Relaxed crystal structures

Nb2SeI6 (C2/c), relaxed in r2SCAN+rVV10:
{"group": "C2/c", "cell": {"a": 7.422, "b": 13.36, "c": 13.369, "beta": 98.14}, "sites": [["Nb", "8f", 0.9398, 0.0534, 0.3448], ["Se", "4e", 0, 0.2041, 0.25], ["I", "8f", 0.2472, 0.9368, 0.31], ["I", "8f", 0.845, 0.8826, 0.4764], ["I", "8f", 0.6324, 0.1412, 0.3936]]}

Nb2SeI6 (P-1), relaxed in r2SCAN+rVV10:
{"group": "P-1", "cell": {"a": 7.317, "b": 7.673, "c": 13.05, "alpha": 100.97, "beta": 97.97, "gamma": 63.22}, "sites": [["Nb", "2i", 0.8743, 0.0974, 0.3567], ["Nb", "2i", -0.0084, 0.1158, 0.1669], ["Se", "2i", 0.2348, 0.9708, 0.3098], ["I", "2i", 0.694, 0.4526, 0.2751], ["I", "2i", 0.7501, 0.9121, 0.1752], ["I", "2i", 1.0112, 0.7337, 0.4441], ["I", "2i", 0.2547, 0.7776, 0.0335], ["I", "2i", 0.4952, 0.2214, 0.4405], ["I", "2i", 0.1821, 0.3366, 0.1381]]}

Nb2SeI6 (Cc), relaxed in r2SCAN+rVV10:
{"group": "Cc", "cell": {"a": 7.305, "b": 13.742, "c": 13.21, "beta": 97.39}, "sites": [["Nb", "4a", 0.94, 0.045, 0.345], ["Nb", "4a", 0.0657, 0.0554, 0.1543], ["Se", "4a", 0.2387, 0.9761, 0.3038], ["I", "4a", -0.0414, 0.2244, 0.2485], ["I", "4a", 0.7294, 0.9615, 0.1797], ["I", "4a", 0.8679, 0.8736, 0.4566], ["I", "4a", 0.144, 0.8888, 0.0348], ["I", "4a", 0.617, 0.122, 0.4106], ["I", "4a", 0.3641, 0.1538, 0.1027]]}

Ta2SeI6 (P-1), relaxed in r2SCAN+rVV10:
{"group": "P-1", "cell": {"a": 7.38, "b": 7.693, "c": 13.025, "alpha": 100.58, "beta": 97.1, "gamma": 62.92}, "sites": [["Ta", "2i", 0.8767, 0.095, 0.3579], ["Ta", "2i", -0.0072, 0.1121, 0.1665], ["Se", "2i", 0.2343, 0.9658, 0.3079], ["I", "2i", 0.7016, 0.4499, 0.2765], ["I", "2i", 0.7559, 0.9112, 0.1776], ["I", "2i", 0.0106, 0.7349, 0.4458], ["I", "2i", 0.2514, 0.7768, 0.0304], ["I", "2i", 0.5007, 0.2215, 0.4413], ["I", "2i", 0.1833, 0.3288, 0.1347]]}
